Relaxed structures from a DFT study of Cl on O's site in a stack of monoclinic HfO2(001) between Ti3AlC(001) electrodes

They can include metastable forms and reference structures, such as a clean host or a free molecule. Learned potentials proposed many of the starting structures, and made any amorphous part.

A periodic cell (Al24C16ClHf60O119Ti56, net moment 0.7 μB), relaxed in r2SCAN:
276
Lattice="11.465 0 0 0.1213 11.555 0 -0.1703 -0.0264 27.0617" pbc="T T T"
Al 5.284 0.041 0.017
Ti 5.642 3.134 0.004
Ti 2.619 6.087 0.037
Al 8.389 8.85 0.032
Al 11.019 0.045 0.055
Al 8.304 3.099 0.228
Al 5.463 5.803 0.213
Al 2.567 8.824 0.178
Ti 1.092 1.594 1.822
Ti 6.892 10.233 1.845
Ti 3.924 1.589 1.856
Ti 1.13 4.438 1.877
Ti 9.742 7.33 1.935
C 2.479 0.133 1.958
C 8.225 0.12 2.04
Ti 6.77 1.534 2.021
C 11.127 3.009 2.041
Ti 3.945 4.418 2.029
Ti 6.925 7.379 1.988
C 5.45 8.777 1.992
C 11.189 8.786 2.013
Ti 9.736 10.208 1.977
Ti 4.058 10.253 2.014
Ti 9.689 1.553 2.054
C 5.394 3.009 2.092
Ti 9.755 4.495 2.129
C 2.559 5.893 2.101
C 8.3 5.899 2.067
Ti 1.095 7.294 2.052
Ti 4.028 7.315 2.129
Ti 1.148 10.248 2.071
Ti 6.849 4.463 2.226
Ti 8.143 0.03 4.117
Al 5.358 0.113 4.117
Al 11.089 0.137 4.086
Ti 2.547 0.232 4.063
Al 2.527 3 4.123
Ti 11.245 3.047 4.135
Ti 11.099 8.712 4.106
Al 2.595 8.777 4.104
Al 8.318 8.783 4.124
Ti 5.557 8.862 4.101
Ti 5.302 2.911 4.175
Al 8.271 2.984 4.158
Ti 2.481 5.781 4.171
Al 5.429 5.899 4.171
Al 11.162 5.892 4.165
Ti 8.358 5.994 4.201
Ti 1.153 10.236 6.036
Ti 9.686 1.536 6.132
Ti 4.013 7.338 6.141
C 2.496 0.117 6.154
C 8.233 0.1 6.209
C 11.12 3 6.233
Ti 6.862 4.435 6.191
C 5.461 8.784 6.18
C 11.184 8.777 6.203
Ti 9.728 10.179 6.196
Ti 4.085 10.273 6.195
Ti 6.757 1.48 6.289
Ti 1.117 1.599 6.268
C 5.413 2.987 6.272
Ti 3.942 4.406 6.267
Ti 9.755 4.491 6.254
C 2.562 5.896 6.274
Ti 1.092 7.294 6.263
Ti 6.931 7.384 6.295
Ti 3.943 1.548 6.379
Ti 1.12 4.436 6.429
C 8.288 5.899 6.36
Ti 9.721 7.363 6.405
Ti 6.915 10.207 6.41
Al 2.601 8.875 8.015
Al 11.05 0.046 8.084
Al 8.309 2.945 8.068
Al 5.416 5.87 8.088
Al 5.304 0.061 8.344
Ti 8.28 0.219 8.337
Al 2.601 3.064 8.272
Ti 5.366 3.209 8.35
Al 11.111 5.87 8.251
Ti 5.395 8.597 8.262
Ti 11.375 8.963 8.318
Ti 2.39 11.534 8.254
Ti 11.112 2.76 8.365
Ti 2.67 6.149 8.413
Ti 8.306 5.566 8.516
Al 8.468 8.913 8.508
O 3.564 3.186 9.899
O 10.274 5.871 9.932
O 2.434 0.681 10.01
O 5.761 8.252 10.131
O 7.984 0.794 10.213
O 11.332 8.631 10.234
O 0.23 2.396 10.334
O 5.239 11.451 10.276
O 7.528 4.744 10.436
O 2.549 6.712 10.429
Hf 10.87 4.136 10.934
Hf 6.397 6.375 10.85
Hf 1.821 8.515 10.861
Hf 4.013 1.515 10.985
Hf 7.75 2.728 11.065
Hf 8.874 10.748 11.06
Hf 0.793 0.66 11.204
Hf 3.149 4.91 11.162
Hf 10.066 7.446 11.258
Hf 5.421 9.756 11.363
O 5.789 2.448 11.497
O 10.369 0.083 11.728
O 1.169 4.677 11.682
O 8.081 7.132 11.698
O 3.483 9.387 11.682
O 5.03 5.355 12.03
O 9.577 3.064 12.128
O 7.32 10.017 12.242
O 2.702 0.755 12.422
O 0.494 7.601 12.384
O 3.501 3.15 12.525
O 1.228 10.152 12.473
O 10.335 5.567 12.567
O 5.806 7.834 12.625
O 8.074 0.929 12.69
O 9.669 8.786 12.873
O 0.447 1.659 13.036
O 7.335 3.872 12.953
O 2.802 6.076 13.07
O 5.085 10.85 13.145
Hf 5.389 3.48 13.368
Hf 9.933 1.21 13.508
Hf 0.806 5.807 13.488
Hf 7.683 8.166 13.472
Hf 3.057 10.476 13.504
Hf 9.01 4.511 13.823
Hf 4.446 6.86 13.827
Hf 11.463 9.163 13.857
Hf 6.891 11.485 13.925
Hf 2.203 2.214 13.955
O 5.808 1.718 14.258
O 1.296 4.005 14.319
O 8.181 6.371 14.318
O 3.58 8.642 14.275
O 10.572 10.978 14.342
O 5.377 5.145 14.727
O 9.966 2.907 14.823
O 0.984 7.481 14.912
O 7.796 9.774 14.888
O 3.091 0.511 14.965
O 8.487 0.774 15.218
O 3.886 3.091 15.159
O 10.876 5.453 15.178
O 6.197 7.751 15.163
O 1.658 10.033 15.167
O 7.861 4.143 15.572
O 10.355 8.753 15.665
O 1.118 1.896 15.761
O 3.59 6.564 15.785
O 5.905 11.194 15.801
Hf 6.84 5.954 15.923
Hf 4.778 1.408 16.129
Hf 0.226 3.728 16.12
Hf 2.652 8.373 16.136
Hf 9.497 10.64 16.128
Hf 8.5 2.441 16.509
Hf 3.9 4.688 16.539
Hf 11.135 7.082 16.507
Hf 1.637 0.099 16.582
Hf 6.353 9.357 16.565
O 6.511 2.119 16.927
O 1.961 4.441 16.921
O 4.348 9.103 16.922
O 11.22 11.296 16.964
Cl 8.932 6.114 17.117
O 10.389 2.735 17.447
O 5.821 5 17.46
O 1.413 7.343 17.534
O 8.254 9.603 17.544
O 3.54 0.385 17.551
O 8.824 0.549 17.784
O 4.238 2.844 17.77
O 11.279 5.177 17.844
O 6.67 7.475 17.793
O 2.072 9.799 17.836
O 8.153 3.497 18.348
O 10.53 8.096 18.317
O 1.26 1.129 18.396
O 3.63 5.69 18.433
O 5.977 10.345 18.424
Hf 10.708 0.848 18.744
Hf 6.147 3.16 18.733
Hf 1.635 5.434 18.823
Hf 3.963 10.087 18.798
Hf 8.498 7.873 18.919
Hf 3.008 1.808 19.191
Hf 9.877 4.216 19.172
Hf 5.351 6.482 19.18
Hf 0.77 8.782 19.215
Hf 7.686 11.128 19.195
O 2.031 3.581 19.533
O 4.364 8.245 19.547
O 6.641 1.362 19.552
O 11.363 10.61 19.629
O 9.143 6.125 19.811
O 10.76 2.535 20.016
O 6.285 4.807 20.14
O 1.66 7.099 20.137
O 3.92 0.144 20.151
O 8.589 9.451 20.197
O 9.267 0.428 20.379
O 4.697 2.754 20.351
O 7.021 7.39 20.436
O 0.162 5.024 20.479
O 2.47 9.653 20.543
O 8.787 3.877 20.942
O 4.361 6.186 21.046
O 11.132 8.432 21.001
O 6.647 10.824 21.023
O 1.971 1.478 21.073
Hf 5.532 1.031 21.361
Hf 1.012 3.308 21.366
Hf 3.402 7.954 21.449
Hf 10.309 10.322 21.438
Hf 7.935 5.686 21.478
Hf 9.239 2.073 21.731
Hf 4.857 4.345 21.802
Hf 0.222 6.653 21.832
Hf 7.088 9.032 21.889
Hf 2.472 11.234 21.946
O 2.805 3.961 22.127
O 7.285 1.652 22.234
O 5.088 8.74 22.229
O 0.523 10.898 22.405
O 11.146 2.255 22.485
O 9.738 5.957 22.553
O 2.096 6.868 22.664
O 4.245 0.048 22.795
O 6.681 4.65 22.832
O 9.071 9.253 22.781
O 5.033 2.475 22.899
O 9.564 0.254 22.956
O 7.439 7.215 22.993
O 0.53 4.731 23.158
O 2.844 9.351 23.3
O 8.867 3.166 23.565
O 11.324 7.794 23.597
O 4.434 5.334 23.664
O 6.773 10.097 23.697
O 1.941 0.738 23.867
Hf 2.476 4.893 23.938
Hf -0.064 0.885 24.003
Hf 6.983 2.559 24.102
Hf 9.329 7.407 24.082
Hf 4.786 9.791 24.15
Hf 3.778 1.604 24.336
Hf 10.264 4.371 24.319
Hf 6.146 6.171 24.447
Hf 8.652 10.697 24.395
Hf 1.607 8.165 24.516
O 5.352 7.982 24.878
O 7.627 0.837 24.969
O 11.112 2.643 25.039
O 2.657 3.221 25.024
O 8.224 5.926 24.99
O 2.265 6.423 25.173
O 5.36 2.382 25.313
O 10.563 11.247 25.317
O 9.031 8.879 25.429
O 4.289 11.47 25.425
Ti 5.19 8.501 26.909
Ti 2.543 11.442 26.926
Ti 7.925 0.384 27.001
Al 2.425 3.048 26.952
Ti 10.883 3.041 26.957
Ti 8.018 5.68 26.973
Al 10.914 5.843 26.963
Ti 11.054 8.734 26.98

A periodic cell (Al24C16ClHf60O119Ti56, net moment 0.6 μB), relaxed in r2SCAN:
276
Lattice="11.465 0 0 0.1213 11.555 0 -0.1703 -0.0264 27.0617" pbc="T T T"
Al 5.283 0.042 0.02
Ti 5.641 3.135 0.007
Ti 2.617 6.087 0.04
Al 8.388 8.85 0.034
Al 11.019 0.045 0.058
Al 8.304 3.1 0.229
Al 5.46 5.804 0.217
Al 2.566 8.824 0.18
Ti 1.091 1.595 1.826
Ti 6.89 10.233 1.846
Ti 3.922 1.589 1.859
Ti 1.129 4.438 1.879
Ti 9.742 7.329 1.937
C 2.478 0.133 1.961
C 8.224 0.12 2.041
Ti 6.769 1.534 2.023
C 11.125 3.009 2.044
Ti 3.943 4.418 2.032
Ti 6.923 7.379 1.992
C 5.448 8.777 1.995
C 11.187 8.786 2.015
Ti 9.735 10.209 1.98
Ti 4.057 10.253 2.016
Ti 9.687 1.554 2.056
C 5.393 3.01 2.094
Ti 9.754 4.495 2.131
C 2.557 5.893 2.103
C 8.298 5.899 2.072
Ti 1.093 7.293 2.053
Ti 4.025 7.316 2.133
Ti 1.147 10.247 2.074
Ti 6.848 4.463 2.229
Ti 8.14 0.031 4.118
Al 5.356 0.113 4.119
Al 11.087 0.137 4.088
Ti 2.546 0.232 4.066
Al 2.525 3 4.125
Ti 11.243 3.048 4.138
Ti 11.097 8.711 4.109
Al 2.593 8.777 4.107
Al 8.316 8.784 4.126
Ti 5.554 8.863 4.103
Ti 5.3 2.911 4.177
Al 8.27 2.985 4.16
Ti 2.478 5.782 4.173
Al 5.426 5.899 4.173
Al 11.16 5.891 4.168
Ti 8.357 5.995 4.205
Ti 1.151 10.235 6.039
Ti 9.684 1.537 6.134
Ti 4.01 7.338 6.144
C 2.493 0.117 6.157
C 8.23 0.101 6.208
C 11.119 3.001 6.236
Ti 6.859 4.436 6.192
C 5.459 8.784 6.182
C 11.181 8.777 6.208
Ti 9.725 10.18 6.197
Ti 4.082 10.274 6.197
Ti 6.754 1.48 6.29
Ti 1.115 1.599 6.27
C 5.411 2.987 6.274
Ti 3.941 4.407 6.269
Ti 9.754 4.492 6.257
C 2.56 5.896 6.276
Ti 1.089 7.293 6.267
Ti 6.928 7.384 6.296
Ti 3.94 1.549 6.381
Ti 1.118 4.437 6.433
C 8.286 5.899 6.363
Ti 9.719 7.362 6.41
Ti 6.912 10.208 6.409
Al 2.598 8.875 8.017
Al 11.047 0.046 8.085
Al 8.306 2.945 8.066
Al 5.415 5.871 8.09
Al 5.303 0.062 8.346
Ti 8.279 0.219 8.333
Al 2.598 3.063 8.275
Al 11.11 5.87 8.256
Ti 5.393 8.598 8.263
Ti 11.371 8.965 8.324
Ti 2.387 11.533 8.257
Ti 11.109 2.76 8.368
Ti 5.36 3.209 8.353
Ti 2.669 6.149 8.416
Ti 8.302 5.563 8.518
Al 8.462 8.918 8.505
O 3.57 3.187 9.899
O 10.281 5.868 9.94
O 2.437 0.688 10.009
O 5.759 8.252 10.132
O 7.986 0.811 10.208
O 11.328 8.625 10.24
O 0.229 2.389 10.338
O 5.243 11.449 10.281
O 7.532 4.749 10.441
O 2.55 6.711 10.434
Hf 10.877 4.131 10.938
Hf 6.397 6.38 10.853
Hf 1.821 8.517 10.861
Hf 4.018 1.516 10.986
Hf 7.752 2.741 11.066
Hf 8.868 10.768 11.063
Hf 0.799 0.652 11.206
Hf 3.155 4.91 11.163
Hf 10.075 7.436 11.271
Hf 5.424 9.754 11.368
O 5.793 2.449 11.499
O 10.373 0.078 11.732
O 1.176 4.672 11.687
O 8.085 7.134 11.698
O 3.485 9.385 11.685
O 5.035 5.353 12.033
O 9.579 3.062 12.132
O 7.326 10.011 12.247
O 2.707 0.751 12.423
O 0.502 7.598 12.39
O 3.506 3.147 12.527
O 1.231 10.15 12.476
O 10.341 5.564 12.572
O 5.81 7.83 12.626
O 8.081 0.913 12.687
O 9.676 8.769 12.89
O 0.452 1.653 13.04
O 7.339 3.87 12.957
O 2.807 6.07 13.075
O 5.089 10.845 13.151
Hf 5.392 3.478 13.372
Hf 9.938 1.206 13.511
Hf 0.813 5.804 13.493
Hf 7.688 8.164 13.476
Hf 3.061 10.472 13.507
Hf 9.015 4.508 13.828
Hf 4.452 6.857 13.83
Hf 11.468 9.158 13.863
Hf 6.895 11.48 13.929
Hf 2.207 2.209 13.956
O 5.813 1.715 14.259
O 1.301 4.001 14.323
O 8.185 6.367 14.321
O 3.584 8.638 14.278
O 10.576 10.975 14.345
O 5.381 5.142 14.731
O 9.971 2.904 14.826
O 0.989 7.477 14.917
O 7.801 9.771 14.893
O 3.095 0.509 14.967
O 8.491 0.773 15.22
O 3.892 3.088 15.16
O 10.881 5.449 15.182
O 6.201 7.749 15.165
O 1.663 10.03 15.171
O 7.867 4.14 15.576
O 10.362 8.752 15.675
O 1.124 1.892 15.764
O 3.595 6.561 15.789
O 5.909 11.191 15.805
Hf 6.845 5.954 15.928
Hf 4.783 1.405 16.131
Hf 0.231 3.725 16.124
Hf 2.657 8.37 16.14
Hf 9.501 10.638 16.132
Hf 8.505 2.439 16.512
Hf 3.905 4.685 16.542
Hf 11.14 7.079 16.513
Hf 1.641 0.096 16.585
Hf 6.357 9.354 16.569
O 6.515 2.117 16.93
O 1.966 4.438 16.924
O 4.352 9.101 16.925
O 11.224 11.294 16.967
Cl 8.936 6.112 17.12
O 10.393 2.732 17.45
O 5.826 4.997 17.463
O 1.418 7.34 17.539
O 8.258 9.6 17.548
O 3.545 0.382 17.553
O 8.828 0.546 17.786
O 4.242 2.841 17.772
O 11.283 5.174 17.848
O 6.674 7.471 17.793
O 2.076 9.796 17.839
O 10.535 8.091 18.323
O 1.264 1.126 18.399
O 8.157 3.493 18.351
O 3.634 5.687 18.436
O 5.981 10.341 18.427
Hf 10.712 0.845 18.747
Hf 6.152 3.157 18.736
Hf 1.639 5.431 18.827
Hf 3.966 10.084 18.801
Hf 8.502 7.87 18.922
Hf 3.012 1.805 19.194
Hf 9.881 4.213 19.176
Hf 5.355 6.479 19.183
Hf 0.774 8.779 19.219
Hf 7.69 11.125 19.198
O 2.035 3.578 19.536
O 4.367 8.242 19.549
O 6.645 1.359 19.554
O 11.366 10.607 19.632
O 9.147 6.122 19.816
O 10.764 2.532 20.02
O 6.289 4.804 20.143
O 1.664 7.096 20.14
O 3.923 0.14 20.154
O 8.593 9.448 20.201
O 9.27 0.426 20.381
O 4.701 2.751 20.353
O 7.024 7.387 20.436
O 0.166 5.021 20.482
O 2.474 9.65 20.545
O 8.791 3.873 20.945
O 4.365 6.184 21.048
O 11.136 8.429 21.006
O 6.651 10.822 21.026
O 1.974 1.475 21.076
Hf 5.537 1.029 21.364
Hf 1.017 3.306 21.369
Hf 10.312 10.318 21.441
Hf 7.937 5.683 21.481
Hf 3.406 7.951 21.451
Hf 9.242 2.07 21.734
Hf 4.861 4.342 21.805
Hf 0.225 6.651 21.836
Hf 7.092 9.029 21.892
Hf 2.476 11.231 21.948
O 2.81 3.958 22.129
O 7.288 1.651 22.237
O 5.091 8.738 22.231
O 0.526 10.895 22.407
O 11.149 2.255 22.49
O 9.741 5.951 22.559
O 2.1 6.867 22.667
O 4.249 0.045 22.798
O 6.685 4.647 22.837
O 9.074 9.25 22.785
O 5.036 2.473 22.901
O 9.568 0.25 22.958
O 7.442 7.211 22.993
O 0.537 4.728 23.159
O 2.847 9.349 23.302
O 8.871 3.163 23.57
O 11.327 7.788 23.603
O 4.437 5.333 23.664
O 6.776 10.094 23.699
O 1.945 0.735 23.869
Hf 2.482 4.892 23.941
Hf -0.061 0.879 24.004
Hf 6.985 2.56 24.105
Hf 9.329 7.403 24.086
Hf 4.788 9.791 24.153
Hf 3.78 1.603 24.338
Hf 10.277 4.361 24.316
Hf 8.654 10.695 24.399
Hf 6.146 6.172 24.453
Hf 1.61 8.164 24.519
O 5.352 7.982 24.88
O 7.627 0.835 24.97
O 11.12 2.636 25.043
O 2.66 3.219 25.026
O 8.215 5.938 25.002
O 2.265 6.421 25.176
O 5.361 2.384 25.316
O 10.566 11.246 25.321
O 9.036 8.878 25.433
O 4.292 11.47 25.428
Ti 5.187 8.501 26.912
Ti 2.541 11.442 26.929
Ti 7.924 0.384 27.003
Al 2.424 3.047 26.955
Ti 10.884 3.038 26.96
Ti 8.014 5.684 26.979
Al 10.91 5.839 26.963
Ti 11.052 8.735 26.981

A periodic cell (Al24C16ClHf60O119Ti56), relaxed in r2SCAN:
276
Lattice="11.465 0 0 0.1213 11.555 0 -0.1703 -0.0264 27.0617" pbc="T T T"
Al 5.284 0.039 0.02
Ti 5.643 3.132 0.007
Ti 2.619 6.085 0.041
Al 8.39 8.848 0.035
Al 11.02 0.042 0.058
Al 8.305 3.097 0.232
Al 5.464 5.801 0.217
Al 2.568 8.822 0.181
Ti 1.092 1.592 1.826
Ti 6.893 10.231 1.847
Ti 3.924 1.587 1.859
Ti 1.131 4.435 1.881
Ti 9.743 7.327 1.939
C 2.48 0.131 1.961
C 8.226 0.117 2.042
Ti 6.771 1.532 2.024
C 11.128 3.007 2.045
Ti 3.945 4.416 2.032
Ti 6.926 7.376 1.992
C 5.451 8.775 1.994
C 11.19 8.784 2.017
Ti 9.737 10.206 1.981
Ti 4.059 10.25 2.016
Ti 9.689 1.551 2.057
C 5.395 3.007 2.094
Ti 9.756 4.492 2.133
C 2.56 5.891 2.105
C 8.301 5.896 2.071
Ti 1.095 7.292 2.055
Ti 4.028 7.314 2.132
Ti 1.149 10.245 2.074
Ti 6.85 4.461 2.23
Ti 8.144 0.028 4.119
Al 5.359 0.111 4.119
Al 11.09 0.134 4.089
Ti 2.548 0.23 4.066
Al 2.528 2.997 4.126
Ti 11.246 3.046 4.139
Ti 11.099 8.71 4.11
Al 2.595 8.775 4.108
Al 8.318 8.781 4.127
Ti 5.556 8.86 4.102
Ti 5.302 2.908 4.177
Al 8.272 2.982 4.162
Ti 2.481 5.779 4.175
Al 5.429 5.896 4.174
Al 11.162 5.889 4.169
Ti 8.359 5.992 4.205
Ti 1.153 10.233 6.039
Ti 9.687 1.535 6.135
Ti 4.013 7.336 6.144
C 2.496 0.114 6.158
C 8.233 0.098 6.21
C 11.121 2.998 6.236
Ti 6.862 4.433 6.192
C 5.461 8.782 6.181
C 11.184 8.773 6.208
Ti 9.728 10.177 6.198
Ti 4.085 10.271 6.198
Ti 6.757 1.476 6.291
Ti 1.118 1.597 6.271
C 5.413 2.985 6.275
Ti 3.942 4.403 6.269
Ti 9.757 4.49 6.256
C 2.563 5.894 6.278
Ti 1.092 7.29 6.269
Ti 6.929 7.381 6.293
Ti 3.943 1.546 6.38
Ti 1.121 4.435 6.435
C 8.288 5.896 6.366
Ti 9.719 7.362 6.41
Ti 6.917 10.204 6.409
Al 2.602 8.873 8.018
Al 11.05 0.045 8.084
Al 8.309 2.941 8.068
Al 5.415 5.866 8.092
Al 5.305 0.059 8.346
Ti 8.281 0.213 8.336
Al 2.604 3.062 8.276
Al 11.107 5.869 8.258
Ti 5.399 8.593 8.263
Ti 11.375 8.962 8.323
Ti 2.39 11.531 8.257
Ti 11.112 2.758 8.368
Ti 5.372 3.204 8.351
Ti 2.668 6.148 8.418
Ti 8.298 5.557 8.521
Al 8.466 8.912 8.507
O 3.565 3.184 9.902
O 10.281 5.868 9.942
O 2.438 0.681 10.012
O 5.762 8.251 10.134
O 7.987 0.807 10.207
O 11.326 8.631 10.24
O 0.23 2.39 10.338
O 5.243 11.452 10.28
O 7.534 4.75 10.44
O 2.548 6.711 10.434
Hf 10.877 4.131 10.94
Hf 6.398 6.379 10.854
Hf 1.819 8.516 10.864
Hf 4.015 1.514 10.989
Hf 7.753 2.739 11.064
Hf 8.867 10.762 11.066
Hf 0.797 0.653 11.207
Hf 3.154 4.91 11.164
Hf 10.07 7.441 11.268
Hf 5.422 9.755 11.366
O 5.792 2.451 11.493
O 10.373 0.078 11.732
O 1.175 4.671 11.688
O 8.084 7.131 11.702
O 3.484 9.384 11.685
O 5.034 5.352 12.033
O 9.579 3.061 12.132
O 7.322 10.011 12.247
O 2.704 0.752 12.425
O 0.499 7.598 12.388
O 3.506 3.146 12.529
O 1.23 10.149 12.477
O 10.34 5.562 12.573
O 5.808 7.831 12.628
O 8.079 0.914 12.687
O 9.673 8.77 12.89
O 0.45 1.655 13.04
O 7.339 3.87 12.955
O 2.806 6.072 13.074
O 5.087 10.847 13.148
Hf 5.393 3.478 13.37
Hf 9.936 1.206 13.51
Hf 0.811 5.804 13.493
Hf 7.685 8.163 13.477
Hf 3.06 10.472 13.507
Hf 9.014 4.509 13.828
Hf 4.449 6.858 13.831
Hf 11.466 9.159 13.863
Hf 6.894 11.48 13.928
Hf 2.206 2.21 13.958
O 5.812 1.715 14.258
O 1.3 4.002 14.324
O 8.183 6.367 14.322
O 3.583 8.639 14.279
O 10.575 10.975 14.345
O 5.38 5.142 14.73
O 9.969 2.904 14.827
O 0.987 7.477 14.916
O 7.799 9.771 14.893
O 3.093 0.509 14.968
O 8.489 0.772 15.22
O 3.89 3.088 15.162
O 10.879 5.45 15.183
O 6.2 7.749 15.166
O 1.661 10.03 15.172
O 7.864 4.139 15.576
O 10.361 8.752 15.675
O 1.122 1.893 15.765
O 3.593 6.561 15.789
O 5.907 11.19 15.804
Hf 6.843 5.951 15.927
Hf 4.781 1.405 16.131
Hf 0.23 3.725 16.124
Hf 2.655 8.371 16.141
Hf 9.5 10.638 16.132
Hf 8.503 2.438 16.513
Hf 3.903 4.685 16.542
Hf 11.138 7.079 16.513
Hf 1.64 0.096 16.586
Hf 6.356 9.354 16.569
O 6.513 2.116 16.93
O 1.964 4.439 16.925
O 4.351 9.1 16.926
O 11.222 11.294 16.967
Cl 8.934 6.111 17.121
O 10.392 2.732 17.45
O 5.824 4.997 17.463
O 1.416 7.34 17.539
O 8.257 9.601 17.548
O 3.543 0.382 17.554
O 8.827 0.546 17.786
O 4.24 2.841 17.773
O 11.281 5.174 17.848
O 6.673 7.472 17.797
O 2.075 9.796 17.84
O 10.533 8.092 18.323
O 1.262 1.126 18.399
O 8.155 3.494 18.351
O 3.633 5.687 18.437
O 5.979 10.343 18.427
Hf 10.711 0.846 18.747
Hf 6.15 3.158 18.736
Hf 1.638 5.431 18.827
Hf 3.965 10.084 18.802
Hf 8.5 7.871 18.923
Hf 3.01 1.806 19.195
Hf 9.879 4.214 19.176
Hf 5.354 6.48 19.184
Hf 0.772 8.779 19.219
Hf 7.689 11.126 19.198
O 2.033 3.579 19.537
O 6.643 1.359 19.555
O 4.366 8.242 19.551
O 11.365 10.608 19.632
O 9.145 6.123 19.815
O 10.762 2.533 20.02
O 6.287 4.805 20.143
O 1.663 7.097 20.141
O 3.922 0.141 20.154
O 8.591 9.448 20.201
O 9.269 0.426 20.382
O 4.699 2.752 20.354
O 7.024 7.387 20.439
O 0.164 5.021 20.483
O 2.473 9.65 20.547
O 8.789 3.875 20.946
O 4.363 6.184 21.049
O 11.134 8.43 21.005
O 6.649 10.822 21.026
O 1.973 1.476 21.076
Hf 5.534 1.029 21.365
Hf 1.014 3.306 21.369
Hf 10.311 10.32 21.441
Hf 7.937 5.684 21.481
Hf 3.404 7.951 21.452
Hf 9.24 2.071 21.734
Hf 4.859 4.342 21.805
Hf 0.224 6.651 21.835
Hf 7.09 9.03 21.892
Hf 2.474 11.232 21.949
O 2.807 3.958 22.131
O 7.287 1.65 22.237
O 5.09 8.738 22.233
O 0.525 10.896 22.409
O 11.148 2.252 22.488
O 9.74 5.955 22.557
O 2.098 6.865 22.668
O 4.247 0.045 22.799
O 6.683 4.648 22.835
O 9.073 9.251 22.784
O 5.035 2.473 22.902
O 9.566 0.252 22.959
O 7.441 7.212 22.997
O 0.531 4.729 23.162
O 2.846 9.348 23.303
O 8.868 3.164 23.568
O 11.326 7.792 23.601
O 4.436 5.332 23.667
O 6.775 10.095 23.7
O 1.942 0.736 23.87
Hf 2.478 4.892 23.941
Hf -0.063 0.883 24.007
Hf 6.984 2.558 24.105
Hf 9.331 7.406 24.085
Hf 4.788 9.789 24.154
Hf 3.779 1.602 24.339
Hf 10.265 4.37 24.322
Hf 8.654 10.695 24.399
Hf 6.148 6.167 24.451
Hf 1.609 8.163 24.519
O 5.353 7.979 24.881
O 7.628 0.835 24.972
O 11.113 2.641 25.042
O 2.659 3.219 25.028
O 8.228 5.922 24.992
O 2.266 6.421 25.177
O 5.362 2.379 25.317
O 10.566 11.244 25.321
O 9.032 8.877 25.433
O 4.289 11.468 25.428
Ti 5.19 8.498 26.912
Ti 2.543 11.44 26.929
Ti 7.925 0.382 27.004
Al 2.425 3.045 26.955
Ti 10.884 3.04 26.961
Ti 8.02 5.677 26.976
Al 10.915 5.84 26.968
Ti 11.054 8.73 26.983
